Relaxed structures from a DFT study of Ti substituting for Sc at the Σ3 (112)[1-10] symmetric tilt grain boundary in L12 Al3Sc

They can include metastable forms and reference structures, such as a clean host or a free molecule. Learned potentials proposed many of the starting structures, and made any amorphous part.

A periodic cell (Al180Sc59Ti), relaxed in r2SCAN with the first 40 atoms held:
240
Lattice="11.5587 7.0782 0 -11.5587 7.0782 0 0 0 25.6101" pbc="T T T"
Sc 0 2.244 0.125
Sc 0 9.322 0.125
Al -7.167 4.613 0.354
Al -4.392 4.613 0.354
Al 4.392 4.613 0.354
Al 7.167 4.613 0.354
Al -1.486 4.699 0.416
Al 1.485 4.699 0.416
Al -1.486 11.777 0.416
Al 1.485 11.777 0.416
Sc -2.957 2.21 0.86
Sc 2.957 2.21 0.86
Al -5.78 9.195 0.866
Al 5.779 9.195 0.866
Sc -2.957 9.288 0.86
Sc 2.957 9.288 0.86
Al -10.169 7.025 1.826
Al -1.39 7.025 1.826
Al 1.39 7.025 1.826
Al 10.169 7.025 1.826
Al -7.186 6.944 1.862
Al -4.374 6.944 1.862
Al 4.373 6.943 1.862
Al 7.185 6.943 1.862
Al -5.78 4.835 23.697
Sc -2.883 4.805 23.654
Sc 2.883 4.805 23.654
Al 5.779 4.835 23.697
Sc -2.883 11.883 23.654
Sc 2.883 11.883 23.654
Al 0 4.733 23.753
Al 0 11.811 23.753
Al -9.997 7.127 24.718
Al -1.562 7.127 24.718
Al 1.562 7.127 24.718
Al 9.997 7.127 24.718
Al -7.208 7.172 24.718
Al -4.351 7.172 24.718
Al 4.351 7.172 24.718
Al 7.208 7.172 24.718
Al -2.899 4.573 2.747
Al 2.902 4.572 2.746
Al -2.9 11.651 2.746
Al 2.902 11.65 2.747
Sc -5.779 4.563 2.78
Sc 0.002 4.617 2.781
Sc 5.78 4.563 2.78
Sc 0.001 11.695 2.781
Al -1.422 2.22 3.412
Al 1.424 2.221 3.413
Al -1.423 9.298 3.412
Al 1.423 9.3 3.412
Al -7.222 9.28 3.474
Al -4.335 9.281 3.476
Al 4.336 9.279 3.472
Al 7.224 9.28 3.474
Sc -8.673 6.967 4.361
Al -5.778 6.963 4.359
Sc -2.883 6.968 4.362
Al 0.001 6.984 4.354
Sc 2.885 6.966 4.359
Al 5.78 6.963 4.357
Sc 8.677 6.968 4.36
Al 0.002 14.062 4.354
Al -7.223 4.613 5.233
Al -4.331 4.614 5.232
Al -1.442 4.623 5.227
Al 1.447 4.622 5.225
Al 4.336 4.612 5.232
Al 7.227 4.613 5.231
Al -1.443 11.701 5.226
Al 1.446 11.701 5.226
Al -2.879 2.255 5.991
Sc 0.002 2.259 5.982
Al 2.885 2.255 5.995
Sc -5.777 9.317 6.009
Al -2.881 9.332 5.994
Sc 0 9.337 5.982
Al 2.883 9.335 5.992
Sc 5.781 9.318 6.002
Al -10.115 6.969 6.875
Al -7.229 6.956 6.868
Al -4.327 6.957 6.868
Al -1.439 6.971 6.875
Al 1.44 6.968 6.873
Al 4.329 6.957 6.863
Al 7.233 6.957 6.863
Al 10.122 6.97 6.873
Al -5.777 4.595 7.758
Sc -2.891 4.614 7.771
Al 0.003 4.62 7.753
Sc 2.896 4.612 7.764
Al 5.782 4.597 7.755
Sc -2.891 11.691 7.764
Al 0.002 11.698 7.753
Sc 2.896 11.691 7.771
Al -1.427 2.246 8.484
Al 1.44 2.248 8.493
Al -7.228 9.304 8.486
Al -4.327 9.304 8.488
Al -1.435 9.326 8.492
Al 1.432 9.326 8.485
Al 4.33 9.301 8.475
Al 7.232 9.301 8.476
Sc -5.778 6.954 9.345
Sc 5.781 6.954 9.342
Al -8.653 6.961 9.395
Al -2.902 6.962 9.395
Sc 0.002 6.983 9.41
Al 2.904 6.958 9.388
Al 8.659 6.958 9.388
Sc 0.003 14.061 9.41
Al -1.488 4.698 10.374
Al 1.503 4.696 10.377
Al -1.497 11.775 10.377
Al 1.494 11.776 10.374
Al -7.197 4.667 10.493
Al -4.355 4.668 10.492
Al 4.365 4.668 10.476
Al 7.2 4.668 10.475
Sc -2.877 2.28 10.853
Sc 2.899 2.28 10.878
Al -5.777 9.328 10.918
Al 5.781 9.33 10.895
Sc -2.893 9.359 10.877
Sc 2.882 9.358 10.854
Al 0.009 2.346 10.956
Al -0.005 9.424 10.956
Al -9.999 7.032 11.917
Al -7.203 6.988 11.93
Al -4.352 6.987 11.928
Al -1.556 7.031 11.917
Al 1.558 7.034 11.916
Al 4.351 6.992 11.915
Al 7.211 6.99 11.914
Al 10.005 7.032 11.916
Sc 0.003 4.828 12.926
Sc 0.003 11.906 12.926
Al -1.482 2.377 13.227
Al 1.494 2.373 13.238
Al -7.134 9.544 13.212
Al -4.42 9.543 13.212
Al -1.488 9.451 13.236
Al 1.487 9.456 13.229
Al 4.393 9.54 13.164
Al 7.17 9.54 13.164
Sc -2.959 4.87 13.669
Sc 2.959 4.863 13.655
Al 5.781 4.933 13.686
Al -5.778 4.964 13.678
Sc -2.956 11.942 13.653
Sc 2.962 11.948 13.671
Al -10.165 7.126 14.633
Al -1.389 7.127 14.634
Al 1.393 7.123 14.631
Al 10.169 7.124 14.63
Al -7.17 7.223 14.682
Al -4.385 7.222 14.682
Al 4.38 7.194 14.659
Al 7.182 7.193 14.659
Al -2.898 2.499 15.552
Sc 0.011 2.451 15.589
Al 2.938 2.494 15.556
Ti -5.778 9.544 15.605
Sc -0.009 9.53 15.589
Al -2.936 9.572 15.553
Al 2.9 9.576 15.554
Sc 5.781 9.582 15.585
Al -1.42 4.846 16.215
Al 1.435 4.844 16.212
Al -1.432 11.921 16.212
Al 1.422 11.926 16.215
Al 4.366 4.826 16.254
Al 7.194 4.827 16.252
Al -7.218 4.873 16.274
Al -4.339 4.874 16.273
Al -5.778 7.212 17.148
Al 5.78 7.176 17.15
Al -0.003 0.087 17.157
Sc -8.677 7.179 17.165
Sc -2.881 7.18 17.164
Al 0.004 7.165 17.157
Sc 2.893 7.17 17.155
Sc 8.667 7.171 17.153
Al -1.445 2.448 18.025
Al 1.453 2.45 18.026
Al -7.206 9.538 18.001
Al -4.354 9.539 18.002
Al -1.453 9.53 18.025
Al 1.444 9.524 18.026
Al 4.332 9.537 18.033
Al 7.226 9.536 18.033
Sc -5.779 4.845 18.797
Al -2.881 4.816 18.791
Sc 0.005 4.813 18.778
Al 2.886 4.812 18.783
Sc 5.779 4.835 18.803
Al -2.886 11.889 18.783
Sc -0.003 11.891 18.778
Al 2.881 11.895 18.79
Al -10.12 7.185 19.672
Al -7.228 7.203 19.661
Al -4.33 7.203 19.661
Al -1.439 7.186 19.672
Al 1.441 7.183 19.669
Al 4.328 7.196 19.661
Al 7.23 7.197 19.66
Al 10.117 7.184 19.669
Al -5.78 9.558 20.543
Sc -2.894 2.465 20.567
Al 0.002 2.455 20.551
Sc 2.898 2.466 20.558
Sc -2.9 9.544 20.558
Al -0.002 9.534 20.551
Sc 2.893 9.543 20.567
Al 5.779 9.563 20.554
Al -1.431 4.83 21.282
Al 1.434 4.83 21.281
Al -7.228 4.857 21.275
Al -4.329 4.857 21.273
Al 4.331 4.853 21.276
Al 7.228 4.854 21.275
Al -1.435 11.907 21.281
Al 1.43 11.909 21.282
Sc -5.779 7.207 22.138
Sc 5.78 7.205 22.138
Sc -0.001 0.095 22.209
Al -8.656 7.202 22.188
Al -2.903 7.202 22.187
Sc 0 7.173 22.209
Al 2.903 7.2 22.187
Al 8.655 7.2 22.186
Al -1.493 2.382 23.176
Al 1.493 2.382 23.176
Al -1.495 9.461 23.176
Al 1.492 9.461 23.176
Al -7.2 9.494 23.285
Al -4.36 9.496 23.284
Al 4.359 9.493 23.284
Al 7.198 9.494 23.284

A periodic cell (Al180Sc59Ti), relaxed in r2SCAN with the first 40 atoms held:
240
Lattice="11.5587 7.0782 0 -11.5587 7.0782 0 0 0 25.6101" pbc="T T T"
Sc 0 2.244 0.125
Sc 0 9.322 0.125
Al -7.167 4.613 0.354
Al -4.392 4.613 0.354
Al 4.392 4.613 0.354
Al 7.167 4.613 0.354
Al -1.486 4.699 0.416
Al 1.485 4.699 0.416
Al -1.486 11.777 0.416
Al 1.485 11.777 0.416
Sc -2.957 2.21 0.86
Sc 2.957 2.21 0.86
Al -5.78 9.195 0.866
Al 5.779 9.195 0.866
Sc -2.957 9.288 0.86
Sc 2.957 9.288 0.86
Al -10.169 7.025 1.826
Al -1.39 7.025 1.826
Al 1.39 7.025 1.826
Al 10.169 7.025 1.826
Al -7.186 6.944 1.862
Al -4.374 6.944 1.862
Al 4.373 6.943 1.862
Al 7.185 6.943 1.862
Al -5.78 4.835 23.697
Sc -2.883 4.805 23.654
Sc 2.883 4.805 23.654
Al 5.779 4.835 23.697
Sc -2.883 11.883 23.654
Sc 2.883 11.883 23.654
Al 0 4.733 23.753
Al 0 11.811 23.753
Al -9.997 7.127 24.718
Al -1.562 7.127 24.718
Al 1.562 7.127 24.718
Al 9.997 7.127 24.718
Al -7.208 7.172 24.718
Al -4.351 7.172 24.718
Al 4.351 7.172 24.718
Al 7.208 7.172 24.718
Al -2.9 4.572 2.747
Al 2.902 4.571 2.746
Al -2.899 11.648 2.747
Al 2.901 11.648 2.746
Sc -5.78 4.561 2.78
Sc 0.001 4.616 2.783
Sc 5.78 4.56 2.78
Sc 0.001 11.692 2.78
Al -1.422 2.218 3.411
Al 1.423 2.22 3.413
Al -1.422 9.295 3.411
Al 1.423 9.296 3.412
Al -7.222 9.276 3.473
Al -4.333 9.276 3.474
Al 4.335 9.274 3.473
Al 7.223 9.277 3.474
Sc -8.674 6.963 4.359
Al -5.778 6.958 4.357
Sc -2.878 6.963 4.367
Al 0.001 6.977 4.357
Sc 2.88 6.962 4.366
Al 5.779 6.958 4.357
Sc 8.676 6.964 4.36
Al 0.001 14.059 4.354
Al -7.226 4.607 5.233
Al -4.331 4.608 5.229
Al -1.439 4.624 5.23
Al 1.442 4.622 5.229
Al 4.335 4.607 5.23
Al 7.23 4.607 5.232
Al -1.442 11.697 5.226
Al 1.446 11.696 5.226
Al -2.88 2.25 5.99
Sc 0.001 2.261 5.982
Al 2.883 2.25 5.99
Sc -5.775 9.31 6.001
Al -2.877 9.324 5.994
Sc 0.001 9.333 5.973
Al 2.88 9.325 5.995
Sc 5.778 9.31 6.002
Al -7.231 6.947 6.864
Al 7.234 6.948 6.864
Al -10.117 6.961 6.872
Al -4.321 6.95 6.862
Al -1.42 6.96 6.895
Al 1.424 6.959 6.894
Al 4.324 6.95 6.862
Al 10.121 6.963 6.872
Al -5.781 4.586 7.753
Sc -2.897 4.603 7.761
Al 0.002 4.644 7.774
Sc 2.901 4.603 7.761
Al 5.784 4.587 7.752
Sc -2.885 11.674 7.772
Al 0.002 11.685 7.757
Sc 2.889 11.674 7.772
Al -1.426 2.243 8.476
Al 1.431 2.244 8.477
Al -7.23 9.29 8.469
Al -4.324 9.288 8.469
Al -1.414 9.285 8.482
Al 1.418 9.286 8.483
Al 4.326 9.288 8.467
Al 7.232 9.29 8.472
Sc -5.765 6.945 9.336
Sc 5.768 6.945 9.336
Al -8.651 6.95 9.388
Al -2.865 6.956 9.376
Ti 0.002 6.97 9.37
Al 2.868 6.955 9.375
Al 8.655 6.95 9.389
Sc 0.002 14.053 9.408
Al -1.458 4.72 10.343
Al 1.464 4.72 10.342
Al -1.48 11.759 10.374
Al 1.485 11.759 10.374
Al -7.199 4.663 10.486
Al -4.348 4.67 10.485
Al 4.354 4.669 10.484
Al 7.205 4.664 10.487
Sc -2.872 2.289 10.844
Sc 2.877 2.288 10.844
Sc -2.882 9.351 10.844
Sc 2.887 9.351 10.845
Al 0.002 2.351 10.942
Al -5.781 9.321 10.886
Al 5.784 9.32 10.887
Al 0.002 9.351 10.925
Al -9.993 7.032 11.909
Al -7.204 6.991 11.911
Al -4.329 6.994 11.907
Al -1.521 7.038 11.87
Al 1.524 7.04 11.869
Al 4.332 6.994 11.909
Al 7.207 6.989 11.91
Al 9.997 7.03 11.909
Sc 0.003 4.826 12.919
Sc 0.003 11.917 12.925
Al -1.478 2.375 13.218
Al 1.484 2.376 13.219
Al -7.168 9.546 13.153
Al -4.392 9.545 13.153
Al -1.471 9.455 13.205
Al 1.477 9.457 13.207
Al 4.397 9.545 13.154
Al 7.171 9.546 13.153
Sc -2.95 4.872 13.647
Sc 2.953 4.871 13.649
Al -5.775 4.963 13.66
Al 5.778 4.963 13.66
Sc -2.956 11.944 13.655
Sc 2.959 11.943 13.656
Al -10.166 7.13 14.626
Al -1.382 7.133 14.614
Al 1.386 7.132 14.614
Al 10.17 7.13 14.625
Al -7.181 7.214 14.659
Al -4.368 7.214 14.655
Al 4.373 7.214 14.655
Al 7.185 7.214 14.659
Al -2.9 2.509 15.543
Al 2.902 2.508 15.545
Al -2.898 9.585 15.538
Al 2.9 9.585 15.54
Sc 0.001 2.46 15.583
Sc 0.001 9.542 15.578
Sc -5.777 9.595 15.577
Sc 5.78 9.595 15.577
Al -1.421 4.86 16.204
Al 1.424 4.861 16.204
Al -1.423 11.936 16.209
Al 1.426 11.937 16.21
Al -7.221 4.878 16.27
Al -4.333 4.881 16.265
Al 4.335 4.88 16.267
Al 7.224 4.879 16.268
Al 0.001 7.175 17.148
Al 0.001 0.096 17.152
Sc -8.673 7.191 17.158
Al -5.776 7.197 17.154
Sc -2.882 7.194 17.155
Sc 2.884 7.192 17.156
Al 5.779 7.197 17.154
Sc 8.675 7.193 17.156
Al -1.445 2.459 18.024
Al 1.445 2.457 18.025
Al -7.226 9.547 18.027
Al -4.333 9.548 18.028
Al -1.445 9.537 18.021
Al 1.445 9.536 18.023
Al 4.332 9.547 18.026
Al 7.225 9.547 18.029
Sc -5.778 4.844 18.799
Al -2.881 4.827 18.787
Sc 0.001 4.823 18.775
Al 2.881 4.828 18.787
Sc 5.779 4.844 18.799
Al -2.882 11.904 18.789
Sc 0.001 11.9 18.777
Al 2.882 11.905 18.789
Al -10.119 7.191 19.671
Al -7.23 7.205 19.661
Al -4.326 7.205 19.661
Al -1.439 7.192 19.669
Al 1.439 7.191 19.669
Al 4.327 7.205 19.661
Al 7.231 7.205 19.661
Al 10.119 7.192 19.671
Sc -2.894 2.471 20.566
Al 0 2.462 20.55
Sc 2.894 2.471 20.567
Sc -2.894 9.549 20.565
Al 0 9.54 20.55
Sc 2.893 9.549 20.566
Al -5.779 9.568 20.552
Al 5.779 9.568 20.553
Al -1.432 4.836 21.281
Al 1.432 4.837 21.281
Al -7.228 4.861 21.276
Al -4.328 4.861 21.273
Al 4.33 4.861 21.275
Al 7.23 4.861 21.274
Al -1.432 11.914 21.282
Al 1.432 11.915 21.282
Sc -5.778 7.209 22.139
Sc 5.78 7.209 22.139
Sc 0 0.099 22.209
Al -8.655 7.203 22.188
Al -2.903 7.204 22.187
Sc 0 7.177 22.209
Al 2.903 7.203 22.188
Al 8.656 7.204 22.187
Al -1.494 2.384 23.177
Al 1.493 2.384 23.177
Al -1.494 9.462 23.177
Al 1.493 9.462 23.177
Al -7.2 9.495 23.288
Al -4.36 9.496 23.285
Al 4.358 9.495 23.287
Al 7.199 9.496 23.286

A periodic cell (Al180Sc59Ti), relaxed in r2SCAN with the first 40 atoms held:
240
Lattice="11.5587 7.0782 0 -11.5587 7.0782 0 0 0 25.6101" pbc="T T T"
Sc 0 2.244 0.125
Sc 0 9.322 0.125
Al -7.167 4.613 0.354
Al -4.392 4.613 0.354
Al 4.392 4.613 0.354
Al 7.167 4.613 0.354
Al -1.486 4.699 0.416
Al 1.485 4.699 0.416
Al -1.486 11.777 0.416
Al 1.485 11.777 0.416
Sc -2.957 2.21 0.86
Sc 2.957 2.21 0.86
Al -5.78 9.195 0.866
Al 5.779 9.195 0.866
Sc -2.957 9.288 0.86
Sc 2.957 9.288 0.86
Al -10.169 7.025 1.826
Al -1.39 7.025 1.826
Al 1.39 7.025 1.826
Al 10.169 7.025 1.826
Al -7.186 6.944 1.862
Al -4.374 6.944 1.862
Al 4.373 6.943 1.862
Al 7.185 6.943 1.862
Al -5.78 4.835 23.697
Sc -2.883 4.805 23.654
Sc 2.883 4.805 23.654
Al 5.779 4.835 23.697
Sc -2.883 11.883 23.654
Sc 2.883 11.883 23.654
Al 0 4.733 23.753
Al 0 11.811 23.753
Al -9.997 7.127 24.718
Al -1.562 7.127 24.718
Al 1.562 7.127 24.718
Al 9.997 7.127 24.718
Al -7.208 7.172 24.718
Al -4.351 7.172 24.718
Al 4.351 7.172 24.718
Al 7.208 7.172 24.718
Al -2.899 4.567 2.747
Al 2.901 4.569 2.746
Al -2.899 11.648 2.745
Al 2.902 11.647 2.747
Sc -5.778 4.56 2.779
Sc 0.001 4.613 2.78
Sc 5.779 4.56 2.779
Sc 0.002 11.692 2.78
Al -1.423 2.216 3.413
Al 1.423 2.218 3.415
Al -1.421 9.294 3.41
Al 1.425 9.296 3.412
Al -7.224 9.275 3.472
Al -4.335 9.276 3.473
Al 4.337 9.275 3.474
Al 7.224 9.276 3.475
Sc -8.674 6.96 4.361
Al -5.779 6.956 4.357
Sc -2.883 6.961 4.359
Al 0.002 6.977 4.354
Sc 2.885 6.96 4.361
Al 5.779 6.957 4.357
Sc 8.676 6.961 4.363
Al 0.001 14.056 4.354
Al -7.223 4.605 5.233
Al -4.331 4.604 5.231
Al -1.443 4.616 5.227
Al 1.445 4.616 5.226
Al 4.334 4.605 5.231
Al 7.227 4.605 5.228
Al -1.441 11.694 5.225
Al 1.449 11.693 5.225
Al -2.88 2.246 5.994
Al 2.882 2.248 5.992
Sc 0 2.25 5.983
Sc -5.78 9.307 6
Al -2.879 9.323 5.987
Sc 0.004 9.329 5.978
Al 2.885 9.326 5.993
Sc 5.781 9.308 6.005
Al -7.231 6.945 6.865
Al -4.327 6.945 6.862
Al 4.331 6.944 6.866
Al 7.231 6.945 6.865
Al -10.119 6.956 6.877
Al -1.437 6.958 6.872
Al 1.442 6.959 6.874
Al 10.123 6.959 6.875
Al -5.778 4.583 7.759
Sc -2.893 4.599 7.773
Al 0.001 4.611 7.755
Sc 2.895 4.601 7.772
Al 5.782 4.583 7.752
Sc -2.891 11.677 7.759
Al 0.004 11.689 7.753
Sc 2.897 11.68 7.774
Al -1.43 2.233 8.487
Al 1.433 2.234 8.485
Al -7.227 9.29 8.476
Al -4.328 9.287 8.467
Al -1.426 9.312 8.473
Al 1.433 9.316 8.486
Al 4.332 9.287 8.476
Al 7.229 9.284 8.48
Sc -5.776 6.944 9.342
Al -8.655 6.945 9.395
Al -2.901 6.945 9.388
Al 2.907 6.945 9.391
Sc 5.785 6.934 9.351
Al 8.657 6.939 9.389
Sc 0 6.975 9.413
Sc -0.002 14.048 9.423
Al -1.472 11.75 10.342
Al 7.203 4.64 10.45
Al -1.497 4.691 10.387
Al 1.49 4.687 10.38
Al 1.504 11.769 10.405
Al -7.192 4.656 10.496
Al -4.355 4.659 10.505
Al 4.358 4.655 10.503
Sc -2.881 9.348 10.834
Sc -2.885 2.255 10.853
Sc 2.882 2.268 10.854
Al -5.772 9.319 10.893
Sc 2.891 9.342 10.852
Al 5.783 9.316 10.897
Al -0.002 2.343 10.954
Al -0.005 9.417 10.957
Al 7.225 6.933 11.942
Al -10.009 7.03 11.927
Al -7.209 6.988 11.921
Al -4.347 7.001 11.916
Al -1.557 7.043 11.916
Al 1.565 7.029 11.919
Al 4.366 6.983 11.927
Al 9.959 6.994 11.93
Sc 0 4.837 12.938
Sc -0.049 11.919 12.957
Al -1.488 2.365 13.219
Al 1.489 2.385 13.225
Al -7.149 9.544 13.157
Al -1.527 9.523 13.221
Al 1.476 9.463 13.219
Al 7.173 9.527 13.16
Al -4.364 9.642 13.151
Al 4.396 9.551 13.161
Sc -2.963 4.875 13.656
Sc 2.984 4.868 13.664
Al -5.782 4.967 13.658
Al 5.844 4.965 13.677
Sc 2.947 11.946 13.66
Ti -2.972 11.957 13.812
Al -10.182 7.13 14.632
Al 1.392 7.133 14.628
Al 10.141 7.108 14.623
Al -4.369 7.241 14.645
Al -1.392 7.154 14.617
Al -7.187 7.215 14.664
Al 4.395 7.214 14.663
Al 7.223 7.2 14.668
Al -2.899 2.514 15.548
Al 2.902 2.513 15.55
Al -2.905 9.619 15.544
Al 2.903 9.587 15.545
Sc -0.006 2.458 15.582
Sc 0 9.547 15.579
Sc -5.779 9.601 15.582
Sc 5.79 9.591 15.581
Al -1.419 4.868 16.203
Al 1.424 4.862 16.206
Al -1.427 11.942 16.204
Al 1.425 11.939 16.216
Al -7.223 4.88 16.27
Al -4.337 4.889 16.265
Al 4.342 4.882 16.279
Al 7.231 4.885 16.278
Sc -2.885 7.205 17.146
Al 0 7.179 17.149
Al -0.002 0.095 17.152
Sc -8.677 7.195 17.159
Al -5.78 7.201 17.154
Sc 2.888 7.194 17.157
Al 5.786 7.198 17.158
Sc 8.678 7.198 17.172
Al -1.445 2.464 18.027
Al 1.444 2.461 18.025
Al -7.227 9.549 18.032
Al -1.446 9.542 18.024
Al 1.444 9.538 18.024
Al 4.334 9.55 18.028
Al -4.333 9.553 18.034
Al 7.227 9.552 18.035
Sc -5.779 4.847 18.799
Al -2.881 4.832 18.786
Sc 0.001 4.827 18.776
Al 2.882 4.83 18.79
Sc 5.783 4.847 18.8
Al -2.881 11.906 18.794
Sc -0.002 11.904 18.775
Al 2.881 11.908 18.79
Al -10.119 7.192 19.673
Al -7.231 7.207 19.662
Al -4.326 7.207 19.659
Al -1.44 7.195 19.668
Al 1.439 7.194 19.67
Al 4.327 7.207 19.663
Al 7.233 7.209 19.668
Al 10.12 7.195 19.677
Sc -2.893 2.474 20.569
Al 0 2.465 20.553
Sc 2.892 2.472 20.568
Al 0 9.543 20.551
Al -5.78 9.571 20.556
Sc -2.894 9.55 20.568
Sc 2.893 9.551 20.567
Al 5.779 9.571 20.556
Al -1.432 4.839 21.281
Al 1.432 4.839 21.281
Al -7.229 4.862 21.276
Al -4.328 4.864 21.273
Al 4.33 4.862 21.276
Al 7.23 4.862 21.276
Al -1.431 11.915 21.283
Al 1.431 11.916 21.282
Sc -5.779 7.21 22.139
Sc 5.779 7.21 22.14
Sc 0 0.1 22.211
Al -8.656 7.204 22.188
Al -2.903 7.204 22.187
Sc 0 7.179 22.209
Al 2.903 7.204 22.189
Al 8.656 7.206 22.19
Al -1.494 2.385 23.179
Al 1.493 2.384 23.179
Al -1.494 9.462 23.178
Al 1.493 9.462 23.178
Al -7.2 9.495 23.288
Al -4.36 9.496 23.286
Al 4.358 9.495 23.288
Al 7.198 9.496 23.287
